Relaxed structures: K4NaAt5

In K4NaAt5, one At atom in 15 (site 2 of 3) was replaced by Se or Te. All runs used one cell of 30 atoms, in which the atoms and the lattice relaxed.

K4NaAt5 (R-3m), relaxed in PBEsol:
{"group": "R-3m", "cell": {"a": 4.981, "c": 61.537}, "sites": [["At", "3b", 0, 0, 0.5], ["At", "6c", 0, 0, 0.0976], ["At", "6c", 0, 0, 0.3049], ["K", "6c", 0, 0, 0.2012], ["K", "6c", 0, 0, 0.3965], ["Na", "3a", 0, 0, 0]]}

Se substituting for At (site 2 of 3) in K4NaAt5 (R-3m), 1 in 15, spin-polarized, relaxed in HSE06:
30
Lattice="7.4941 -4.3267 -0.05 7.5566 4.435 -0.025 -2.6012 1.5018 20.9342" pbc="T T T"
Na 0.007 -0.004 0.025
Na 5.034 0.015 0.003
Na 10.06 0.068 -0.022
At 5.019 -2.898 1.826
At 2.574 1.497 1.802
At 7.548 1.457 1.777
K 2.389 -1.379 3.934
K 7.574 -1.516 4.013
K 5.162 2.96 4.038
Se -0.025 0.014 6.13
At 4.949 -0.023 6.106
At 10.051 0.16 6.081
K 2.344 1.503 8.199
K 7.427 1.654 8.174
K 5.057 -2.92 8.275
At 2.433 -1.405 10.368
At 7.452 -1.316 10.394
At 4.928 2.966 10.419
K -0.076 0.044 12.577
K 4.924 0.073 12.58
K 9.956 0.134 12.555
At 4.918 -2.839 14.741
At 7.446 1.569 14.74
At 2.426 1.529 14.765
K 2.405 -1.389 16.931
K 7.425 -1.351 16.911
K 4.945 3.007 16.936
At 4.918 0.086 19.116
At 9.941 0.133 19.091
At -0.096 0.056 19.153

Se substituting for At (site 2 of 3) in K4NaAt5 (R-3m), 1 in 15, spin-polarized, relaxed in PBEsol:
30
Lattice="7.3123 -4.2217 -0.0665 7.3924 4.3606 -0.0332 -2.5742 1.4862 20.624" pbc="T T T"
Na 0.012 -0.007 0.048
Na 4.912 0.033 -0.012
Na 9.82 0.09 -0.045
At 7.364 1.434 1.743
At 4.862 -2.807 1.787
At 2.521 1.488 1.776
K 7.374 -1.486 3.947
K 2.294 -1.325 3.887
K 5.054 2.939 3.98
Se -0.041 0.024 6.03
At 4.819 -0.007 6.004
At 9.808 0.191 5.97
K 7.254 1.673 8.028
K 4.942 -2.853 8.12
K 2.258 1.464 8.061
At 2.38 -1.374 10.205
At 7.265 -1.244 10.215
At 4.789 2.913 10.248
K -0.095 0.055 12.375
K 4.799 0.094 12.385
K 9.711 0.158 12.351
At 4.781 -2.76 14.51
At 2.351 1.511 14.54
At 7.259 1.569 14.506
K 7.228 -1.291 16.642
K 2.325 -1.342 16.673
K 4.812 2.968 16.676
At 4.778 0.108 18.826
At 9.688 0.169 18.792
At -0.126 0.073 18.863

Se substituting for At (site 2 of 3) in K4NaAt5 (R-3m), 1 in 15, spin-polarized, relaxed in r2SCAN:
30
Lattice="7.4373 -4.2939 -0.0527 7.504 4.4094 -0.0263 -2.5877 1.494 20.8383" pbc="T T T"
Na 0.008 -0.005 0.035
Na 4.993 0.021 -0.002
Na 9.982 0.075 -0.028
At 4.965 -2.866 1.827
At 7.487 1.449 1.779
At 2.556 1.495 1.806
K 2.356 -1.36 3.932
K 7.508 -1.503 4
K 5.123 2.953 4.027
Se -0.029 0.017 6.104
At 4.91 -0.019 6.08
At 9.975 0.167 6.054
K 7.377 1.653 8.134
K 5.027 -2.902 8.227
K 2.324 1.488 8.16
At 2.424 -1.399 10.318
At 7.398 -1.296 10.34
At 4.888 2.944 10.367
K -0.077 0.045 12.511
K 4.89 0.075 12.52
K 9.884 0.137 12.494
At 4.881 -2.818 14.667
At 2.407 1.52 14.691
At 7.391 1.565 14.665
K 2.385 -1.377 16.846
K 7.368 -1.335 16.824
K 4.907 2.99 16.85
At 4.878 0.09 19.018
At 9.865 0.14 18.992
At -0.102 0.059 19.052

Te substituting for At (site 2 of 3) in K4NaAt5 (R-3m), 1 in 15, spin-polarized, relaxed in HSE06:
30
Lattice="7.6452 -4.4139 0.0541 7.5722 4.2875 0.0271 -2.434 1.4053 21.0491" pbc="T T T"
At 5.032 -2.905 1.798
At 2.502 1.436 1.806
At 7.58 1.403 1.833
K 5.043 2.926 3.949
K 7.56 -1.543 3.977
K 2.532 -1.462 4.07
At 10.107 -0.211 6.23
Te 0.027 -0.015 6.174
At 5.163 0.053 6.203
K 5.167 -2.983 8.337
K 2.581 1.331 8.428
K 7.71 1.387 8.455
At 7.691 -1.558 10.584
At 2.665 -1.539 10.594
At 5.122 2.82 10.557
K 0.085 -0.049 12.715
K 10.233 -0.151 12.783
K 5.175 -0.085 12.756
At 5.194 -2.998 14.933
At 7.697 1.335 14.934
At 2.619 1.368 14.907
K 7.723 -1.572 17.114
K 2.653 -1.532 17.091
K 5.15 2.799 17.087
At 0.107 -0.061 19.251
At 5.183 -0.107 19.289
At 10.256 -0.147 19.316
Na 5.205 -3.005 21.095
Na 7.68 1.326 21.091
Na 2.619 1.387 21.063

Te substituting for At (site 2 of 3) in K4NaAt5 (R-3m), 1 in 15, spin-polarized, relaxed in PBEsol:
30
Lattice="7.3983 -4.2714 0 7.3983 4.2713 0 -2.4662 1.4238 20.8077" pbc="T T T"
Na 0 0 0.001
At 4.911 -2.836 1.759
At 2.487 1.436 1.759
At 7.398 1.4 1.759
K 7.398 -1.471 3.921
K 2.425 -1.4 3.921
K 4.973 2.871 3.921
Te 0 0 6.096
At 4.932 0 6.098
At 9.864 0 6.098
K 4.974 -2.872 8.275
K 2.424 1.399 8.275
K 7.398 1.472 8.275
At 2.489 -1.437 10.421
At 7.398 -1.397 10.421
At 4.909 2.834 10.421
K 0 0 12.553
K 4.932 0 12.576
K 9.865 0 12.576
At 4.937 -2.85 14.716
At 2.461 1.421 14.715
At 7.398 1.429 14.715
K 2.466 -1.424 16.862
K 7.399 -1.422 16.862
K 4.931 2.846 16.862
At -0.004 0.002 19.025
At 4.932 -0.004 19.026
At 9.868 0.002 19.026
Na 2.466 1.424 20.79
Na 7.398 1.424 20.79

Te substituting for At (site 2 of 3) in K4NaAt5 (R-3m), 1 in 15, spin-polarized, relaxed in r2SCAN:
30
Lattice="7.5981 -4.3868 0.0549 7.5241 4.2586 0.0274 -2.417 1.3955 20.9499" pbc="T T T"
At 5.013 -2.894 1.795
At 2.498 1.423 1.807
At 7.541 1.384 1.834
K 5.027 2.904 3.942
K 2.524 -1.457 4.049
K 7.523 -1.547 3.969
Te 0.03 -0.017 6.148
At 10.048 -0.212 6.205
At 5.134 0.05 6.178
K 5.134 -2.964 8.307
K 2.555 1.32 8.386
K 7.658 1.386 8.414
At 2.645 -1.527 10.548
At 7.639 -1.543 10.534
At 5.082 2.801 10.507
K 5.136 -0.083 12.696
K 10.164 -0.148 12.724
K 0.081 -0.047 12.651
At 2.598 1.36 14.834
At 5.159 -2.979 14.859
At 7.645 1.328 14.861
K 7.674 -1.562 17.029
K 2.634 -1.521 17.005
K 5.116 2.781 17.002
At 0.105 -0.061 19.155
At 5.15 -0.107 19.189
At 10.192 -0.148 19.217
Na 5.174 -2.987 20.999
Na 7.641 1.312 20.99
Na 2.61 1.372 20.963
